Relaxed crystal structures

LaB2O4Cl (P-1), relaxed in PBE:
{"group": "P-1", "cell": {"a": 4.27, "b": 6.666, "c": 8.294, "alpha": 82.04, "beta": 89.41, "gamma": 72.44}, "sites": [["La", "2i", 0.2034, 0.038, 0.2215], ["B", "2i", 0.1681, 0.3467, 0.851], ["B", "2i", 0.4331, 0.4419, 0.194], ["O", "2i", 0.0958, 0.4685, 0.1803], ["O", "2i", 0.1605, 0.1533, 0.9209], ["O", "2i", 0.3721, 0.7586, 0.7922], ["O", "2i", 0.4793, 0.3712, 0.817], ["Cl", "2i", 0.1518, 0.1955, 0.5458]]}

LaLu(BO3)2 (P21/m), relaxed in PBE:
{"group": "P2_1/m", "cell": {"a": 7.633, "b": 5.169, "c": 6.324, "beta": 105.55}, "sites": [["La", "2e", 0.1358, 0.25, 0.2843], ["Lu", "2e", 0.624, 0.25, 0.1895], ["B", "2e", 0.0948, 0.25, 0.7641], ["B", "2e", 0.6229, 0.25, 0.7431], ["O", "2e", 0.9807, 0.25, 0.8987], ["O", "4f", 0.1446, 0.4791, 0.6847], ["O", "2e", 0.6389, 0.25, 0.537], ["O", "4f", 0.6162, 0.4789, 0.8591]]}

LaWBO6 (P21), relaxed in PBE:
{"group": "P2_1", "cell": {"a": 6.081, "b": 4.145, "c": 9.523, "beta": 99.58}, "sites": [["La", "2a", 0.6402, 0.25, 0.1984], ["W", "2a", 0.214, 0.688, 0.3557], ["B", "2a", 0.8845, 0.667, 0.0019], ["O", "2a", 0.4446, 0.7645, 0.2561], ["O", "2a", 0.9311, 0.7716, 0.2691], ["O", "2a", 0.2656, 0.7658, 0.5422], ["O", "2a", 0.2229, 0.2591, 0.3419], ["O", "2a", 0.9354, 0.3421, 0.0328], ["O", "2a", 0.6757, 0.7663, 0.0036]]}

LaBi(BO3)2 (P21/m), relaxed in PBE:
{"group": "P2_1/m", "cell": {"a": 5.889, "b": 5.159, "c": 8.208, "beta": 90.26}, "sites": [["La", "2e", 0.7592, 0.25, 0.4129], ["Bi", "2e", 0.2559, 0.25, 0.0722], ["B", "2e", 0.9212, 0.25, 0.7608], ["B", "2e", 0.4197, 0.25, 0.7436], ["O", "2e", 0.9111, 0.25, 0.9297], ["O", "2e", 0.4147, 0.25, 0.5772], ["O", "4f", 0.9152, 0.4803, 0.6757], ["O", "4f", 0.4064, 0.48, 0.8311]]}

LaBi(BO3)2 (P21), relaxed in PBE:
{"group": "P2_1", "cell": {"a": 5.982, "b": 5.24, "c": 8.303, "beta": 91.07}, "sites": [["La", "2a", 0.2409, 0, 0.0858], ["Bi", "2a", 0.2517, 0.42, 0.5817], ["B", "2a", 0.0724, -0.0055, 0.7447], ["B", "2a", 0.426, 0.4823, 0.2423], ["O", "2a", 0.0709, 0.7661, 0.8225], ["O", "2a", 0.0767, 0.2204, 0.8324], ["O", "2a", 0.0933, 0.0223, 0.5777], ["O", "2a", 0.3885, 0.276, 0.3441], ["O", "2a", 0.4285, 0.4393, 0.0796], ["O", "2a", 0.4386, 0.729, 0.3035]]}

LaBi(BO3)2 (Pc), relaxed in PBE:
{"group": "Pn", "cell": {"a": 8.342, "b": 5.855, "c": 5.155, "beta": 89.63}, "sites": [["La", "2a", 0.415, 0.496, 0.25], ["Bi", "2a", 0.0669, 0.024, 0.2352], ["B", "2a", 0.7564, 0.6745, 0.2499], ["B", "2a", 0.7501, 0.1699, 0.2602], ["O", "2a", 0.9221, 0.6727, 0.2574], ["O", "2a", 0.6703, 0.6606, 0.4809], ["O", "2a", 0.6772, 0.6563, 0.0165], ["O", "2a", 0.5866, 0.1598, 0.27], ["O", "2a", 0.8416, 0.1636, 0.4841], ["O", "2a", 0.8374, 0.165, 0.0293]]}

LaHfBO5 (C2), relaxed in PBE:
{"group": "C2", "cell": {"a": 16.966, "b": 4.066, "c": 6.273, "beta": 102.22}, "sites": [["La", "4c", 0.1399, 0.25, 0.3482], ["Hf", "4c", 0.9765, 0.7574, 0.2339], ["B", "4c", 0.2493, 0.6638, 0.1143], ["O", "4c", 0.0864, 0.759, 0.5177], ["O", "4c", 0.0833, 0.7637, 0.0836], ["O", "4c", 0.9951, 0.2587, 0.2533], ["O", "4c", 0.2251, 0.3434, 0.0493], ["O", "4c", 0.2482, 0.7582, 0.3174]]}

LaBi(BO3)2 (Pc), relaxed in PBE:
{"group": "Pc", "cell": {"a": 5.197, "b": 8.075, "c": 6.029, "beta": 91.2}, "sites": [["Bi", "2a", 0.192, 0.1574, 0.756], ["La", "2a", 0.7018, 0.3366, 0.2564], ["B", "2a", 0.2107, 0.5212, 0.9526], ["B", "2a", 0.7124, 0.9756, 0.107], ["O", "2a", 0.2385, 0.6928, 0.9369], ["O", "2a", 0.4289, 0.4251, 0.9337], ["O", "2a", -0.0296, 0.4512, 0.9632], ["O", "2a", 0.7493, 0.8073, 0.1173], ["O", "2a", 0.9306, 0.0758, 0.1177], ["O", "2a", 0.4714, 0.0474, 0.1064]]}
